Relaxed structures: Fd-3m LaPt2(100) on I4/mmm Mn3Ga(001)

1 cell of LaPt2(100) on 2 of Mn3Ga(001), with [01-1] along [110]; the film is strained by −2.5% and −2.5% in the plane and +3.3% along its normal. The learned potential PET-MAD placed the film on the substrate, for up to three pairs of terminations. DFT then relaxed up to 6 Å on each side of the interface, with the rest of the substrate held and the rest of the film rigid, and the same atoms of each slab alone.

The interface (8 Ga, 6 La, 24 Mn and 12 Pt atoms), relaxed in r2SCAN+rVV10:
50
Lattice="3.8025 3.8025 0 -3.8025 3.8025 0 0 0 40.32" pbc="T T F"
Mn 0 0 7.34
Ga -1.901 1.901 7.34
Ga 1.901 1.901 7.34
Mn 0 3.803 7.34
Mn 0 1.901 9.16
Mn -1.901 3.803 9.16
Mn 1.901 3.803 9.16
Mn 0 5.704 9.16
Ga 0 0 10.98
Mn -1.901 1.901 10.98
Mn 1.901 1.901 10.98
Ga 0 3.803 10.98
Mn 0 1.901 12.8
Mn -1.901 3.803 12.8
Mn 1.901 3.803 12.8
Mn 0 5.704 12.8
Mn 0 0 14.619
Ga -1.901 1.901 14.619
Ga 1.901 1.901 14.619
Mn 0 3.803 14.619
Mn 0.001 1.892 16.42
Mn -1.91 3.803 16.42
Mn 1.901 3.794 16.422
Mn -0.008 5.702 16.422
Ga -0.013 3.788 18.184
Mn -1.911 5.692 18.245
Mn 1.898 5.699 18.199
Ga -0.005 7.598 18.22
Mn 1.87 3.803 20.072
Mn 0.004 5.67 20.072
Mn 0.004 1.886 20.177
Mn -1.914 3.804 20.179
Pt -1.892 1.906 22.015
Pt -0.011 3.786 22.011
La -0.94 6.66 22.815
Pt 0.005 1.893 24.03
Pt -1.902 3.8 24.032
La 0.947 4.742 24.935
Pt -1.908 5.691 26.008
Pt -0.009 7.59 25.995
La -0.958 2.837 26.943
Pt 1.904 3.789 27.981
Pt 0.003 5.69 27.968
La -2.855 4.744 28.967
Pt 0.001 3.795 30.002
Pt 1.886 5.69 30.011
La -0.955 6.644 30.97
Pt 0.024 1.856 31.955
Pt -1.92 3.823 31.971
La 0.949 4.739 32.958

The strained slab of Fd-3m LaPt2(100) alone (6 La and 12 Pt atoms), relaxed in r2SCAN+rVV10:
18
Lattice="3.8025 3.8025 0 -3.8025 3.8025 0 0 0 24" pbc="T T F"
Pt -0.005 3.791 6.613
Pt 1.866 5.663 6.611
La -0.973 6.63 6.862
Pt -0.015 1.867 8.506
Pt -1.926 3.779 8.51
La 0.929 4.726 9.328
Pt -1.927 5.674 10.461
Pt -0.02 7.582 10.46
La -0.972 2.824 11.425
Pt 1.885 3.771 12.439
Pt -0.016 5.672 12.427
La -2.874 4.726 13.425
Pt -0.018 3.777 14.46
Pt 1.867 5.672 14.47
La -0.974 6.626 15.429
Pt 0.005 1.838 16.414
Pt -1.939 3.805 16.429
La 0.93 4.721 17.416

The interface (8 Ga, 6 La, 24 Mn and 12 Pt atoms), relaxed in r2SCAN+rVV10:
50
Lattice="3.8025 3.8025 0 -3.8025 3.8025 0 0 0 40.32" pbc="T T F"
Mn 0 1.901 7.358
Mn -1.901 3.803 7.358
Mn 1.901 3.803 7.358
Mn 0 5.704 7.358
Ga 0 0 9.178
Mn -1.901 1.901 9.178
Mn 1.901 1.901 9.178
Ga 0 3.803 9.178
Mn 0 1.901 10.998
Mn -1.901 3.803 10.998
Mn 1.901 3.803 10.998
Mn 0 5.704 10.998
Mn 0 0 12.818
Ga -1.901 1.901 12.818
Ga 1.901 1.901 12.818
Mn 0 3.803 12.818
Mn 0 1.901 14.637
Mn -1.901 3.803 14.637
Mn 1.901 3.803 14.637
Mn 0 5.704 14.637
Mn -1.899 5.701 16.446
Ga -0.002 0.001 16.459
Mn -1.899 1.899 16.452
Ga 0.006 3.797 16.457
Mn 0.01 1.901 18.286
Mn -1.889 3.805 18.255
Mn 1.901 3.792 18.286
Mn -0.004 5.69 18.255
Mn 3.791 3.812 20.052
Ga -1.9 5.701 20.121
Ga 1.871 5.732 20.061
Mn 0.042 3.759 20.164
Pt -1.913 3.829 21.972
Pt -0.031 5.713 21.973
La 2.84 4.761 22.842
Pt 0.037 3.761 23.963
Pt -1.867 5.663 24.013
La 0.971 6.628 24.906
Pt 0.015 1.877 25.96
Pt 1.921 3.781 25.96
La -0.929 4.725 26.91
Pt 1.925 5.675 27.943
Pt 0.024 7.576 27.93
La 0.969 2.827 28.929
Pt -1.896 3.774 29.973
Pt 0.022 5.681 29.963
La 2.869 4.727 30.932
Pt 1.903 1.906 31.933
Pt 0.045 3.742 31.917
La 0.97 6.625 32.92

The interface (8 Ga, 6 La, 24 Mn and 12 Pt atoms), relaxed in r2SCAN+rVV10:
50
Lattice="3.8025 3.8025 0 -3.8025 3.8025 0 0 0 40.32" pbc="T T F"
Mn 0 0 7.143
Ga -1.901 1.901 7.143
Ga 1.901 1.901 7.143
Mn 0 3.803 7.143
Mn 0 1.901 8.963
Mn -1.901 3.803 8.963
Mn 1.901 3.803 8.963
Mn 0 5.704 8.963
Ga 0 0 10.783
Mn -1.901 1.901 10.783
Mn 1.901 1.901 10.783
Ga 0 3.803 10.783
Mn 0 1.901 12.603
Mn -1.901 3.803 12.603
Mn 1.901 3.803 12.603
Mn 0 5.704 12.603
Mn 0 0 14.422
Ga -1.901 1.901 14.422
Ga 1.901 1.901 14.422
Mn 0 3.803 14.422
Mn 0.001 1.896 16.212
Mn -1.899 3.797 16.227
Mn 1.906 3.802 16.212
Mn 0.005 5.702 16.227
Ga -0.016 0.016 18.004
Mn -1.889 1.889 18.023
Mn 1.898 1.904 17.994
Ga 0.031 3.772 18.005
Mn -1.887 3.807 19.782
Mn -0.005 5.69 19.782
Mn -0.011 1.889 20.083
Mn 1.913 3.815 20.084
Pt -1.795 5.598 21.726
La -2.788 2.79 22.486
Pt 0.078 1.833 23.624
Pt 1.974 3.728 23.622
La -0.84 4.646 24.588
Pt -1.875 1.877 25.557
Pt -3.775 3.778 25.659
La 1.024 2.781 26.568
Pt -1.829 3.733 27.584
Pt 0.072 5.635 27.584
La -0.869 0.872 28.598
Pt 0.051 3.745 29.589
Pt -1.84 5.644 29.595
La 1.046 6.551 30.63
Pt 0.02 1.867 31.571
Pt 1.929 3.789 31.57
La -0.728 4.515 32.907
Pt 0.286 7.31 33.194

The strained slab of Fd-3m LaPt2(100) alone (6 La and 12 Pt atoms), relaxed in r2SCAN+rVV10:
18
Lattice="3.8025 3.8025 0 -3.8025 3.8025 0 0 0 25.6" pbc="T T F"
Pt -1.581 5.386 7.237
La -2.627 2.633 7.534
Pt 0.051 1.883 8.83
Pt 1.928 3.76 8.829
La -0.825 4.637 9.81
Pt -1.803 1.813 10.815
Pt -3.701 3.71 10.767
La 1.048 2.764 11.816
Pt -1.809 3.722 12.795
Pt 0.092 5.623 12.795
La -0.849 0.86 13.81
Pt 0.071 3.733 14.801
Pt -1.82 5.632 14.807
La -2.736 2.737 15.841
Pt 0.04 1.855 16.782
Pt 1.949 3.778 16.782
La -0.708 4.503 18.119
Pt -3.497 3.496 18.406
